Relaxed structures from a DFT study of an adlayer of atomic Cl on Ni/Si-terminated NiSi(010) (axes b < a < c)

They can include metastable forms and reference structures, such as a clean host or a free molecule. Learned potentials proposed many of the starting structures, and made any amorphous part.

A slab (Cl8Ni40Si40), relaxed in rev-vdW-DF2 with the first 32 atoms held:
88
Lattice="11.2008 0 0 -5.6004 10.3126 0 0 0 22.5" pbc="T T F"
Ni 1.742 0.04 6
Ni 7.342 0.04 6
Si -0.473 0.931 6
Si 5.128 0.931 6
Ni 1.058 2.618 6
Ni 6.659 2.618 6
Si 3.273 3.509 6
Si 8.873 3.509 6
Ni 1.742 5.196 6
Ni 7.343 5.196 6
Si -0.473 6.087 6
Si 5.128 6.087 6
Ni 1.058 7.774 6
Ni 6.659 7.774 6
Si -2.328 8.666 6
Si 3.273 8.666 6
Si 2.328 1.647 7.682
Si 7.928 1.647 7.682
Ni -1.058 2.538 7.682
Ni 4.542 2.538 7.682
Si 0.473 4.225 7.682
Si 6.073 4.225 7.682
Ni -1.742 5.117 7.682
Ni 3.858 5.117 7.682
Si -3.273 6.803 7.682
Si 2.328 6.803 7.682
Ni -1.058 7.695 7.682
Ni 4.542 7.695 7.682
Si 0.473 9.382 7.682
Si 6.073 9.382 7.682
Ni -1.742 10.273 7.682
Ni 3.858 10.273 7.682
Si -0.459 0.956 9.331
Si -0.449 6.101 9.332
Si 5.163 6.08 9.314
Si 3.215 8.686 9.288
Ni 7.31 0.05 9.382
Ni 1.766 0.063 9.362
Si 5.083 0.93 9.407
Ni 1.067 2.629 9.366
Ni 6.643 2.598 9.361
Si 3.286 3.465 9.375
Si 8.875 3.491 9.35
Ni 1.753 5.182 9.361
Ni 7.342 5.198 9.377
Ni 1.037 7.804 9.354
Ni 6.682 7.811 9.363
Si -2.299 8.712 9.362
Ni 4.522 7.711 10.87
Si 7.978 1.646 11.002
Si 5.997 4.144 10.973
Ni -1.752 5.119 10.953
Ni 3.824 5.096 10.979
Si 2.348 6.816 11.002
Si -3.202 6.868 11.016
Si 6.031 9.447 11.004
Ni 3.884 10.274 10.976
Si 2.335 1.616 11.068
Ni -1.056 2.544 11.104
Si 0.494 4.174 11.065
Ni -1.057 7.753 11.055
Si 0.504 9.378 11.137
Ni 4.486 2.486 11.194
Ni -1.694 10.264 11.201
Ni 7.299 5.247 12.381
Si -0.392 6.082 12.444
Si 5.228 6.085 12.404
Ni 6.6 7.836 12.442
Ni 6.774 2.705 12.522
Ni 7.466 0.098 12.56
Ni 1.703 5.261 12.587
Si 3.278 8.642 12.565
Ni 1.595 0.103 12.664
Si 10.65 0.975 12.688
Ni 1.135 2.643 12.682
Si 8.864 3.641 12.674
Ni 1.14 7.781 12.664
Si -2.499 8.684 12.746
Si 5.339 0.942 12.755
Si 3.275 3.665 12.775
Cl 4.463 8.074 14.316
Cl 9.526 0.954 14.509
Cl 1.756 1.421 14.534
Cl -1.436 4.298 14.523
Cl 4.227 3.974 14.64
Cl 1.581 6.49 14.565
Cl -1.926 8.06 14.667
Cl 5.098 0.755 14.814

A slab (Cl8Ni40Si40), relaxed in rev-vdW-DF2 with the first 32 atoms held:
88
Lattice="11.2008 0 0 -5.6004 10.3126 0 0 0 22.5" pbc="T T F"
Ni 1.742 0.04 6
Ni 7.342 0.04 6
Si -0.473 0.931 6
Si 5.128 0.931 6
Ni 1.058 2.618 6
Ni 6.659 2.618 6
Si 3.273 3.509 6
Si 8.873 3.509 6
Ni 1.742 5.196 6
Ni 7.343 5.196 6
Si -0.473 6.087 6
Si 5.128 6.087 6
Ni 1.058 7.774 6
Ni 6.659 7.774 6
Si -2.328 8.666 6
Si 3.273 8.666 6
Si 2.328 1.647 7.682
Si 7.928 1.647 7.682
Ni -1.058 2.538 7.682
Ni 4.542 2.538 7.682
Si 0.473 4.225 7.682
Si 6.073 4.225 7.682
Ni -1.742 5.117 7.682
Ni 3.858 5.117 7.682
Si -3.273 6.803 7.682
Si 2.328 6.803 7.682
Ni -1.058 7.695 7.682
Ni 4.542 7.695 7.682
Si 0.473 9.382 7.682
Si 6.073 9.382 7.682
Ni -1.742 10.273 7.682
Ni 3.858 10.273 7.682
Si -0.472 0.967 9.337
Si 5.179 6.078 9.31
Si 3.215 8.691 9.284
Ni 1.77 0.057 9.351
Ni 7.318 0.065 9.362
Si 5.088 0.953 9.386
Ni 1.049 2.633 9.354
Ni 6.66 2.618 9.358
Si 3.282 3.488 9.369
Si 8.925 3.518 9.404
Ni 1.732 5.173 9.367
Ni 7.375 5.189 9.374
Si -0.506 6.08 9.398
Ni 1.017 7.781 9.357
Ni 6.686 7.801 9.361
Si -2.295 8.677 9.381
Si 2.403 6.803 10.915
Ni 4.545 7.726 10.867
Si 2.339 1.649 11.011
Si 7.98 1.659 11.007
Si 6.013 4.194 10.973
Ni 3.892 5.112 10.987
Si -3.201 6.8 11.011
Si 0.393 9.404 11.008
Si 6.023 9.462 10.977
Ni 3.88 10.277 10.973
Ni 4.483 2.502 11.149
Si 0.454 4.184 11.073
Ni -1.09 7.687 11.137
Ni -1.071 2.528 11.187
Ni -1.717 5.097 11.181
Ni -1.739 10.262 11.151
Ni 7.391 0.032 12.437
Ni 6.669 2.669 12.445
Ni 1.801 5.263 12.408
Ni 1.111 7.814 12.388
Ni 6.639 7.852 12.361
Ni 7.226 5.278 12.484
Si 5.15 6.195 12.527
Si 3.205 8.584 12.519
Ni 1.657 0.111 12.577
Ni 1.136 2.648 12.648
Si -0.484 0.909 12.702
Si 5.29 0.902 12.711
Si 3.286 3.631 12.731
Si -0.295 6.09 12.698
Si -2.484 8.679 12.75
Si 8.717 3.558 12.753
Cl 4.098 7.406 14.317
Cl 1.851 1.432 14.453
Cl 9.849 0.473 14.574
Cl 4.083 3.961 14.658
Cl 5.184 0.786 14.79
Cl 8.888 3.554 14.835
Cl -0.135 5.908 14.785
Cl -2.227 8.348 14.79

A slab (Cl10Ni40Si40), relaxed in rev-vdW-DF2 with the first 32 atoms held:
90
Lattice="11.2008 0 0 -5.6004 10.3126 0 0 0 22.5" pbc="T T F"
Ni 1.742 0.04 6
Ni 7.342 0.04 6
Si -0.473 0.931 6
Si 5.128 0.931 6
Ni 1.058 2.618 6
Ni 6.659 2.618 6
Si 3.273 3.509 6
Si 8.873 3.509 6
Ni 1.742 5.196 6
Ni 7.343 5.196 6
Si -0.473 6.087 6
Si 5.128 6.087 6
Ni 1.058 7.774 6
Ni 6.659 7.774 6
Si -2.328 8.666 6
Si 3.273 8.666 6
Si 2.328 1.647 7.682
Si 7.928 1.647 7.682
Ni -1.058 2.538 7.682
Ni 4.542 2.538 7.682
Si 0.473 4.225 7.682
Si 6.073 4.225 7.682
Ni -1.742 5.117 7.682
Ni 3.858 5.117 7.682
Si -3.273 6.803 7.682
Si 2.328 6.803 7.682
Ni -1.058 7.695 7.682
Ni 4.542 7.695 7.682
Si 0.473 9.382 7.682
Si 6.073 9.382 7.682
Ni -1.742 10.273 7.682
Ni 3.858 10.273 7.682
Si 5.146 0.924 9.338
Si 3.205 3.497 9.282
Ni 1.707 5.223 9.33
Si 5.165 6.123 9.286
Ni 6.669 7.806 9.346
Ni 1.726 0.039 9.375
Ni 7.371 0.041 9.352
Si 10.679 0.925 9.412
Ni 1.013 2.615 9.363
Ni 6.692 2.615 9.362
Si 8.92 3.505 9.4
Ni 7.382 5.205 9.358
Si -0.507 6.104 9.389
Ni 1.048 7.785 9.378
Si -2.305 8.695 9.371
Si 3.292 8.678 9.365
Ni 4.533 2.549 10.931
Si 5.998 4.252 10.919
Ni 3.801 5.143 10.85
Si 2.365 1.654 10.979
Si 0.434 4.228 11.015
Si -3.204 6.828 10.981
Ni 4.524 7.676 11.037
Si 0.449 9.409 10.989
Si 7.985 1.611 11.056
Si 2.317 6.821 11.061
Ni -1.086 7.715 11.128
Si 6.051 9.366 11.076
Ni -1.691 10.292 11.102
Ni -1.063 2.517 11.186
Ni -1.688 5.107 11.161
Ni 3.893 10.247 11.202
Ni 6.646 2.705 12.382
Ni 7.3 5.231 12.437
Ni 1.746 0.138 12.481
Si 3.297 3.607 12.475
Si 5.156 5.99 12.496
Ni 6.656 7.734 12.544
Ni 7.279 0.087 12.615
Ni 1.211 2.7 12.594
Ni 1.665 5.238 12.58
Ni 1.079 7.889 12.566
Si 5.151 1.083 12.67
Si 3.24 8.63 12.72
Si -2.443 8.737 12.677
Si -0.317 0.981 12.804
Si 8.736 3.518 12.758
Si -0.429 6.212 12.789
Cl 4.33 4.821 14.233
Cl 7.038 6.407 14.41
Cl 0.875 9.252 14.415
Cl 1.18 3.899 14.504
Cl 4.555 1.64 14.617
Cl 3.894 8.069 14.625
Cl -2.439 9.144 14.732
Cl 10.648 0.686 14.845
Cl 8.86 3.282 14.816
Cl -0.965 6.259 14.784

A slab (Cl10Ni40Si40), relaxed in rev-vdW-DF2 with the first 32 atoms held:
90
Lattice="11.2008 0 0 -5.6004 10.3126 0 0 0 22.5" pbc="T T F"
Ni 1.742 0.04 6
Ni 7.342 0.04 6
Si -0.473 0.931 6
Si 5.128 0.931 6
Ni 1.058 2.618 6
Ni 6.659 2.618 6
Si 3.273 3.509 6
Si 8.873 3.509 6
Ni 1.742 5.196 6
Ni 7.343 5.196 6
Si -0.473 6.087 6
Si 5.128 6.087 6
Ni 1.058 7.774 6
Ni 6.659 7.774 6
Si -2.328 8.666 6
Si 3.273 8.666 6
Si 2.328 1.647 7.682
Si 7.928 1.647 7.682
Ni -1.058 2.538 7.682
Ni 4.542 2.538 7.682
Si 0.473 4.225 7.682
Si 6.073 4.225 7.682
Ni -1.742 5.117 7.682
Ni 3.858 5.117 7.682
Si -3.273 6.803 7.682
Si 2.328 6.803 7.682
Ni -1.058 7.695 7.682
Ni 4.542 7.695 7.682
Si 0.473 9.382 7.682
Si 6.073 9.382 7.682
Ni -1.742 10.273 7.682
Ni 3.858 10.273 7.682
Si 5.145 0.924 9.338
Si 3.205 3.497 9.282
Ni 1.706 5.223 9.33
Si 5.164 6.123 9.287
Ni 6.669 7.806 9.346
Ni 1.725 0.04 9.376
Ni 7.371 0.041 9.352
Si 10.678 0.925 9.412
Ni 1.013 2.615 9.363
Ni 6.693 2.615 9.363
Si 8.921 3.506 9.4
Ni 7.382 5.205 9.359
Si -0.507 6.105 9.389
Ni 1.049 7.786 9.378
Si -2.305 8.696 9.371
Si 3.292 8.679 9.365
Ni 3.8 5.142 10.85
Ni 4.533 2.549 10.932
Si 5.998 4.252 10.918
Si 2.365 1.656 10.98
Si 0.433 4.228 11.014
Si -3.204 6.827 10.98
Ni 4.524 7.676 11.038
Si 0.449 9.409 10.989
Si 7.985 1.611 11.057
Si 2.317 6.822 11.06
Ni -1.087 7.715 11.129
Si 6.052 9.366 11.076
Ni -1.691 10.293 11.102
Ni -1.063 2.517 11.186
Ni -1.688 5.107 11.162
Ni 3.894 10.247 11.204
Ni 6.646 2.705 12.382
Ni 7.299 5.231 12.437
Ni 1.746 0.139 12.481
Si 3.299 3.61 12.478
Si 5.155 5.989 12.497
Ni 6.655 7.733 12.544
Ni 7.28 0.086 12.615
Ni 1.212 2.702 12.595
Ni 1.663 5.239 12.579
Ni 1.08 7.889 12.565
Si 5.152 1.081 12.669
Si 3.241 8.629 12.721
Si -2.446 8.737 12.677
Si -0.316 0.982 12.804
Si 8.735 3.518 12.758
Si -0.43 6.214 12.79
Cl 4.332 4.817 14.236
Cl 7.035 6.407 14.41
Cl 0.871 9.251 14.414
Cl 1.177 3.906 14.502
Cl 4.56 1.639 14.618
Cl 3.892 8.069 14.627
Cl -2.446 9.149 14.732
Cl 10.648 0.688 14.846
Cl 8.861 3.285 14.817
Cl -0.969 6.265 14.785

A slab (Cl10Ni40Si40), relaxed in rev-vdW-DF2 with the first 32 atoms held:
90
Lattice="11.2008 0 0 -5.6004 10.3126 0 0 0 22.5" pbc="T T F"
Ni 1.742 0.04 6
Ni 7.342 0.04 6
Si -0.473 0.931 6
Si 5.128 0.931 6
Ni 1.058 2.618 6
Ni 6.659 2.618 6
Si 3.273 3.509 6
Si 8.873 3.509 6
Ni 1.742 5.196 6
Ni 7.343 5.196 6
Si -0.473 6.087 6
Si 5.128 6.087 6
Ni 1.058 7.774 6
Ni 6.659 7.774 6
Si -2.328 8.666 6
Si 3.273 8.666 6
Si 2.328 1.647 7.682
Si 7.928 1.647 7.682
Ni -1.058 2.538 7.682
Ni 4.542 2.538 7.682
Si 0.473 4.225 7.682
Si 6.073 4.225 7.682
Ni -1.742 5.117 7.682
Ni 3.858 5.117 7.682
Si -3.273 6.803 7.682
Si 2.328 6.803 7.682
Ni -1.058 7.695 7.682
Ni 4.542 7.695 7.682
Si 0.473 9.382 7.682
Si 6.073 9.382 7.682
Ni -1.742 10.273 7.682
Ni 3.858 10.273 7.682
Si 5.146 0.924 9.337
Si 3.205 3.497 9.281
Ni 1.706 5.223 9.329
Si 5.165 6.124 9.286
Ni 6.67 7.807 9.346
Ni 1.725 0.04 9.377
Ni 7.371 0.041 9.353
Si 10.679 0.926 9.412
Ni 1.013 2.615 9.363
Ni 6.693 2.615 9.362
Si 8.921 3.506 9.4
Ni 7.383 5.205 9.359
Si -0.507 6.105 9.389
Ni 1.049 7.786 9.379
Si -2.305 8.697 9.372
Si 3.292 8.679 9.365
Ni 3.801 5.142 10.848
Ni 4.534 2.55 10.931
Si 5.998 4.253 10.918
Si 2.367 1.657 10.979
Si 0.433 4.229 11.014
Si -3.203 6.829 10.98
Ni 4.525 7.676 11.037
Si 0.449 9.409 10.99
Si 7.985 1.611 11.057
Si 2.318 6.822 11.06
Ni -1.086 7.716 11.13
Si 6.052 9.366 11.076
Ni -1.69 10.293 11.101
Ni -1.062 2.517 11.185
Ni -1.688 5.108 11.162
Ni 3.894 10.248 11.203
Ni 6.647 2.706 12.382
Ni 7.301 5.232 12.435
Ni 1.747 0.139 12.479
Si 3.3 3.611 12.476
Si 5.158 5.989 12.495
Ni 6.656 7.734 12.545
Ni 7.28 0.087 12.615
Ni 1.213 2.702 12.593
Ni 1.665 5.239 12.577
Ni 1.082 7.889 12.566
Si 5.153 1.083 12.668
Si 3.242 8.631 12.72
Si -2.444 8.739 12.678
Si -0.315 0.983 12.803
Si 8.737 3.519 12.758
Si -0.428 6.213 12.789
Cl 4.333 4.825 14.236
Cl 7.043 6.406 14.409
Cl 0.876 9.253 14.415
Cl 1.179 3.904 14.501
Cl 4.559 1.641 14.616
Cl 3.896 8.073 14.626
Cl -2.438 9.146 14.732
Cl 10.649 0.692 14.845
Cl 8.86 3.287 14.816
Cl -0.962 6.263 14.785

A slab (Cl12Ni40Si40), relaxed in rev-vdW-DF2 with the first 32 atoms held:
92
Lattice="11.2008 0 0 -5.6004 10.3126 0 0 0 22.5" pbc="T T F"
Ni 1.742 0.04 6
Ni 7.342 0.04 6
Si -0.473 0.931 6
Si 5.128 0.931 6
Ni 1.058 2.618 6
Ni 6.659 2.618 6
Si 3.273 3.509 6
Si 8.873 3.509 6
Ni 1.742 5.196 6
Ni 7.343 5.196 6
Si -0.473 6.087 6
Si 5.128 6.087 6
Ni 1.058 7.774 6
Ni 6.659 7.774 6
Si -2.328 8.666 6
Si 3.273 8.666 6
Si 2.328 1.647 7.682
Si 7.928 1.647 7.682
Ni -1.058 2.538 7.682
Ni 4.542 2.538 7.682
Si 0.473 4.225 7.682
Si 6.073 4.225 7.682
Ni -1.742 5.117 7.682
Ni 3.858 5.117 7.682
Si -3.273 6.803 7.682
Si 2.328 6.803 7.682
Ni -1.058 7.695 7.682
Ni 4.542 7.695 7.682
Si 0.473 9.382 7.682
Si 6.073 9.382 7.682
Ni -1.742 10.273 7.682
Ni 3.858 10.273 7.682
Si 3.236 3.538 9.3
Si 8.837 3.538 9.3
Ni 1.738 5.241 9.33
Ni 7.338 5.241 9.33
Ni 1.75 0.013 9.375
Ni 7.35 0.013 9.375
Si -0.477 0.891 9.366
Si 5.124 0.891 9.366
Ni 1.049 2.633 9.355
Ni 6.649 2.633 9.355
Si -0.509 6.142 9.368
Si 5.092 6.142 9.368
Ni 1.065 7.782 9.373
Ni 6.665 7.782 9.373
Si -2.287 8.671 9.4
Si 3.314 8.671 9.4
Si 2.393 1.641 10.95
Si 7.994 1.641 10.95
Ni -1.042 2.558 10.897
Ni 4.559 2.558 10.897
Si 0.414 4.332 10.974
Si 6.014 4.332 10.974
Ni -1.748 5.126 11.052
Ni 3.852 5.126 11.052
Si -3.285 6.8 11.088
Si 2.316 6.8 11.088
Si 0.456 9.341 11.051
Si 6.057 9.341 11.051
Ni -1.119 7.688 11.18
Ni 4.482 7.688 11.18
Ni -1.685 10.265 11.194
Ni 3.916 10.265 11.194
Ni 1.027 2.68 12.379
Ni 6.628 2.68 12.379
Ni 1.71 0.145 12.507
Ni 7.311 0.145 12.507
Si 3.167 3.434 12.486
Si 8.767 3.434 12.486
Ni 1.667 5.191 12.646
Ni 7.268 5.191 12.646
Ni 1.077 7.811 12.631
Ni 6.678 7.811 12.631
Si -0.515 1.101 12.772
Si 5.086 1.1 12.771
Si -0.48 6.171 12.824
Si 5.12 6.171 12.824
Si -2.416 8.752 12.807
Si 3.185 8.753 12.808
Cl 3.712 2.294 14.329
Cl 9.312 2.295 14.329
Cl 0.949 3.829 14.372
Cl 6.549 3.829 14.372
Cl 0.664 0.398 14.526
Cl 6.264 0.398 14.526
Cl -1.748 5.716 14.452
Cl 3.852 5.716 14.452
Cl 0.887 7.328 14.792
Cl 6.487 7.328 14.792
Cl -1.94 8.97 14.814
Cl 3.66 8.97 14.814

A slab (Cl12Ni40Si40), relaxed in rev-vdW-DF2 with the first 32 atoms held:
92
Lattice="11.2008 0 0 -5.6004 10.3126 0 0 0 22.5" pbc="T T F"
Ni 1.742 0.04 6
Ni 7.342 0.04 6
Si -0.473 0.931 6
Si 5.128 0.931 6
Ni 1.058 2.618 6
Ni 6.659 2.618 6
Si 3.273 3.509 6
Si 8.873 3.509 6
Ni 1.742 5.196 6
Ni 7.343 5.196 6
Si -0.473 6.087 6
Si 5.128 6.087 6
Ni 1.058 7.774 6
Ni 6.659 7.774 6
Si -2.328 8.666 6
Si 3.273 8.666 6
Si 2.328 1.647 7.682
Si 7.928 1.647 7.682
Ni -1.058 2.538 7.682
Ni 4.542 2.538 7.682
Si 0.473 4.225 7.682
Si 6.073 4.225 7.682
Ni -1.742 5.117 7.682
Ni 3.858 5.117 7.682
Si -3.273 6.803 7.682
Si 2.328 6.803 7.682
Ni -1.058 7.695 7.682
Ni 4.542 7.695 7.682
Si 0.473 9.382 7.682
Si 6.073 9.382 7.682
Ni -1.742 10.273 7.682
Ni 3.858 10.273 7.682
Si -0.437 6.119 9.301
Si 5.163 6.119 9.301
Ni 1.063 7.822 9.332
Ni 6.663 7.821 9.332
Ni 1.736 0.044 9.373
Ni 7.337 0.044 9.373
Si 5.087 0.941 9.401
Si 10.687 0.941 9.401
Ni 1.052 2.596 9.378
Ni 6.653 2.596 9.378
Si 3.276 3.466 9.367
Si 8.877 3.466 9.367
Ni 1.749 5.205 9.353
Ni 7.35 5.205 9.353
Si -2.295 8.715 9.366
Si 3.306 8.715 9.366
Ni -1.763 5.138 10.894
Ni 3.837 5.138 10.895
Si 0.401 4.222 10.953
Si 6.001 4.222 10.953
Si -3.216 6.909 10.975
Si 2.384 6.909 10.976
Ni -1.051 7.705 11.048
Ni 4.549 7.705 11.049
Si 2.341 1.601 11.053
Si 7.943 1.601 11.053
Si 0.488 9.377 11.09
Si 6.088 9.377 11.09
Ni -1.117 2.528 11.196
Ni 4.482 2.529 11.196
Ni -1.68 10.27 11.177
Ni 3.921 10.27 11.178
Ni 1.768 5.256 12.382
Ni 7.369 5.256 12.382
Ni 1.087 2.721 12.505
Ni 6.688 2.721 12.503
Si -0.369 6.02 12.484
Si 5.232 6.02 12.486
Ni 1.725 0.07 12.642
Ni 7.325 0.07 12.642
Ni 1.131 7.774 12.65
Ni 6.733 7.773 12.65
Si -0.388 1.018 12.811
Si 5.213 1.019 12.811
Si 3.312 3.68 12.775
Si 8.914 3.681 12.775
Si -2.318 8.738 12.802
Si 3.281 8.738 12.804
Cl -0.928 4.871 14.325
Cl 4.672 4.874 14.326
Cl 1.825 6.407 14.378
Cl 7.426 6.407 14.378
Cl 2.122 2.984 14.528
Cl 7.721 2.985 14.528
Cl -1.089 8.294 14.458
Cl 4.51 8.294 14.459
Cl 4.717 1.233 14.811
Cl 10.318 1.233 14.812
Cl -3.724 9.916 14.801
Cl 1.876 9.917 14.802

A slab (Cl13Ni40Si40), relaxed in rev-vdW-DF2 with the first 32 atoms held:
93
Lattice="11.2008 0 0 -5.6004 10.3126 0 0 0 22.5" pbc="T T F"
Ni 1.742 0.04 6
Ni 7.342 0.04 6
Si -0.473 0.931 6
Si 5.128 0.931 6
Ni 1.058 2.618 6
Ni 6.659 2.618 6
Si 3.273 3.509 6
Si 8.873 3.509 6
Ni 1.742 5.196 6
Ni 7.343 5.196 6
Si -0.473 6.087 6
Si 5.128 6.087 6
Ni 1.058 7.774 6
Ni 6.659 7.774 6
Si -2.328 8.666 6
Si 3.273 8.666 6
Si 2.328 1.647 7.682
Si 7.928 1.647 7.682
Ni -1.058 2.538 7.682
Ni 4.542 2.538 7.682
Si 0.473 4.225 7.682
Si 6.073 4.225 7.682
Ni -1.742 5.117 7.682
Ni 3.858 5.117 7.682
Si -3.273 6.803 7.682
Si 2.328 6.803 7.682
Ni -1.058 7.695 7.682
Ni 4.542 7.695 7.682
Si 0.473 9.382 7.682
Si 6.073 9.382 7.682
Ni -1.742 10.273 7.682
Ni 3.858 10.273 7.682
Ni 1.739 0.042 9.332
Ni 7.365 0.038 9.343
Si 5.151 0.937 9.309
Ni 6.664 2.628 9.334
Ni 1.748 5.205 9.312
Ni 6.633 7.772 9.323
Si -0.469 0.976 9.358
Ni 1.052 2.671 9.403
Si 3.29 3.514 9.357
Si 8.887 3.569 9.365
Ni 7.341 5.22 9.384
Si 5.114 6.033 9.361
Si -0.54 6.149 9.413
Ni 1.077 7.77 9.429
Si -2.343 8.639 9.357
Si 3.308 8.657 9.362
Si 2.356 1.622 10.986
Si 7.979 1.713 11.006
Ni 4.559 2.461 11.048
Si 6.093 4.159 11.034
Si 0.426 4.375 11.007
Si 2.429 6.69 11.01
Ni 4.593 7.584 11.007
Si 0.412 9.418 10.981
Si 6.044 9.388 11.017
Ni -1.76 10.264 10.955
Ni 3.895 10.307 11.017
Ni -1.119 2.664 11.104
Si -3.366 6.893 11.068
Ni 3.925 4.978 11.169
Ni -1.734 5.243 11.233
Ni -1.177 7.763 11.221
Ni 7.422 0.063 12.447
Ni 1.06 2.709 12.404
Ni 1.201 7.859 12.397
Ni 1.63 0.147 12.586
Si 5.297 0.877 12.609
Ni 6.709 2.632 12.611
Ni 7.198 5.323 12.567
Si 3.399 8.73 12.621
Si -0.497 1.079 12.676
Si 3.233 3.344 12.699
Ni 1.731 5.211 12.671
Ni 6.457 7.789 12.689
Si 8.759 3.676 12.788
Si -0.352 6.284 12.835
Si -2.393 8.883 12.82
Si 4.92 5.975 12.968
Cl 4.917 8.549 14.237
Cl 0.769 3.803 14.297
Cl 3.119 6.1 14.329
Cl -1.031 10.005 14.316
Cl -3.168 7.587 14.389
Cl 1.854 9.03 14.367
Cl 9.79 1.143 14.533
Cl 3.742 2.922 14.641
Cl 6.668 1.905 14.717
Cl 6.012 5.178 14.67
Cl 1.658 0.418 14.768
Cl -2.206 4.08 14.82
Cl -0.369 6.657 14.916

A slab (Cl13Ni40Si40), relaxed in rev-vdW-DF2 with the first 32 atoms held:
93
Lattice="11.2008 0 0 -5.6004 10.3126 0 0 0 22.5" pbc="T T F"
Ni 1.742 0.04 6
Ni 7.342 0.04 6
Si -0.473 0.931 6
Si 5.128 0.931 6
Ni 1.058 2.618 6
Ni 6.659 2.618 6
Si 3.273 3.509 6
Si 8.873 3.509 6
Ni 1.742 5.196 6
Ni 7.343 5.196 6
Si -0.473 6.087 6
Si 5.128 6.087 6
Ni 1.058 7.774 6
Ni 6.659 7.774 6
Si -2.328 8.666 6
Si 3.273 8.666 6
Si 2.328 1.647 7.682
Si 7.928 1.647 7.682
Ni -1.058 2.538 7.682
Ni 4.542 2.538 7.682
Si 0.473 4.225 7.682
Si 6.073 4.225 7.682
Ni -1.742 5.117 7.682
Ni 3.858 5.117 7.682
Si -3.273 6.803 7.682
Si 2.328 6.803 7.682
Ni -1.058 7.695 7.682
Ni 4.542 7.695 7.682
Si 0.473 9.382 7.682
Si 6.073 9.382 7.682
Ni -1.742 10.273 7.682
Ni 3.858 10.273 7.682
Ni 1.738 0.045 9.334
Ni 6.654 2.633 9.314
Ni 1.767 5.19 9.324
Ni 1.06 7.781 9.332
Ni 6.637 7.775 9.347
Si -2.35 8.667 9.31
Ni 7.35 0.089 9.398
Si 5.112 0.94 9.356
Si -0.489 0.995 9.369
Ni 1.06 2.646 9.387
Si 3.286 3.456 9.363
Si 8.938 3.567 9.411
Ni 7.325 5.191 9.421
Si -0.456 6.063 9.356
Si 5.093 6.081 9.363
Si 3.268 8.708 9.357
Si 2.311 1.583 11.032
Si 7.973 1.792 11.007
Si 5.974 4.118 11.011
Ni 3.809 5.012 11.012
Si -3.215 6.833 10.986
Si 2.353 6.811 11.017
Ni -1.04 7.685 10.953
Ni 4.503 7.725 11.018
Si 0.447 9.357 10.985
Si 6.021 9.444 11.005
Ni -1.757 10.2 11.044
Ni 9.52 0.085 11.107
Si 0.563 4.315 11.07
Ni 4.479 2.401 11.165
Ni -1.067 2.662 11.23
Ni -1.625 5.186 11.219
Ni 7.339 0.13 12.412
Ni 7.194 5.279 12.411
Ni 6.577 7.799 12.452
Ni 1.693 0.05 12.61
Ni 1.201 2.744 12.562
Si 4.997 6.155 12.633
Ni 1.167 7.885 12.586
Si -2.493 8.61 12.596
Si 5.166 0.769 12.696
Ni 6.668 2.635 12.669
Ni 1.936 5.21 12.689
Si 3.296 8.812 12.677
Si -0.359 1.099 12.788
Si 8.754 3.706 12.832
Si -0.406 6.303 12.821
Si 3.473 3.404 12.958
Cl 3.475 5.975 14.24
Cl 7.625 1.231 14.3
Cl 5.276 3.525 14.323
Cl -1.773 7.434 14.31
Cl 0.362 5.016 14.399
Cl 6.538 6.464 14.381
Cl 4.202 8.883 14.537
Cl 4.651 0.349 14.638
Cl 2.383 2.606 14.663
Cl -3.88 9.645 14.714
Cl -0.6 1.51 14.817
Cl 1.136 8.156 14.767
Cl 8.763 4.085 14.912

A slab (Cl13Ni40Si40), relaxed in rev-vdW-DF2 with the first 32 atoms held:
93
Lattice="11.2008 0 0 -5.6004 10.3126 0 0 0 22.5" pbc="T T F"
Ni 1.742 0.04 6
Ni 7.342 0.04 6
Si -0.473 0.931 6
Si 5.128 0.931 6
Ni 1.058 2.618 6
Ni 6.659 2.618 6
Si 3.273 3.509 6
Si 8.873 3.509 6
Ni 1.742 5.196 6
Ni 7.343 5.196 6
Si -0.473 6.087 6
Si 5.128 6.087 6
Ni 1.058 7.774 6
Ni 6.659 7.774 6
Si -2.328 8.666 6
Si 3.273 8.666 6
Si 2.328 1.647 7.682
Si 7.928 1.647 7.682
Ni -1.058 2.538 7.682
Ni 4.542 2.538 7.682
Si 0.473 4.225 7.682
Si 6.073 4.225 7.682
Ni -1.742 5.117 7.682
Ni 3.858 5.117 7.682
Si -3.273 6.803 7.682
Si 2.328 6.803 7.682
Ni -1.058 7.695 7.682
Ni 4.542 7.695 7.682
Si 0.473 9.382 7.682
Si 6.073 9.382 7.682
Ni -1.742 10.273 7.682
Ni 3.858 10.273 7.682
Ni 1.734 0.032 9.341
Ni 1.795 5.196 9.308
Si -0.429 6.067 9.32
Ni 1.051 7.791 9.313
Si -2.386 8.628 9.307
Si 3.255 8.712 9.346
Ni 7.333 0.089 9.406
Si 5.104 0.944 9.36
Si -0.469 0.984 9.357
Ni 1.08 2.64 9.38
Ni 6.649 2.655 9.354
Si 3.299 3.462 9.368
Si 8.926 3.579 9.375
Ni 7.327 5.202 9.38
Si 5.084 6.087 9.375
Ni 6.639 7.748 9.421
Ni -1.09 7.664 10.932
Si 2.323 1.582 11.05
Si 8.007 1.774 10.966
Ni 3.799 5.045 11.032
Si 2.305 6.826 11.02
Ni 4.462 7.755 11.024
Si 0.408 9.328 10.986
Si 6.03 9.42 11.03
Ni -1.788 10.172 11.027
Ni 9.525 0.085 11.093
Ni -1.041 2.66 11.14
Si 6.02 4.248 11.085
Si 0.608 4.323 11.054
Ni -1.564 5.184 11.121
Ni 4.493 2.441 11.152
Si -3.398 6.491 11.248
Ni 7.308 0.147 12.374
Ni 6.488 7.746 12.523
Si -2.578 8.537 12.5
Ni 1.685 0.035 12.64
Ni 6.654 2.609 12.566
Ni 1.196 2.75 12.56
Si 8.655 3.791 12.589
Ni 1.148 7.9 12.613
Si 5.126 0.787 12.664
Si -0.359 1.106 12.748
Ni 1.91 5.237 12.712
Si 4.775 6.249 12.693
Si 3.264 8.86 12.688
Si -0.433 6.312 12.792
Si 3.467 3.444 12.923
Ni 6.751 5.192 13.091
Cl 7.576 1.298 14.248
Cl 3.371 6.079 14.34
Cl -1.833 7.496 14.269
Cl 5.277 3.658 14.352
Cl 0.271 5.045 14.408
Cl 4.615 0.418 14.609
Cl 4.113 9.063 14.564
Cl -0.673 1.746 14.717
Cl 2.408 2.705 14.664
Cl 8.525 4.323 14.657
Cl 6.372 6.801 14.665
Cl 1.058 8.218 14.782
Cl -3.935 9.851 14.784
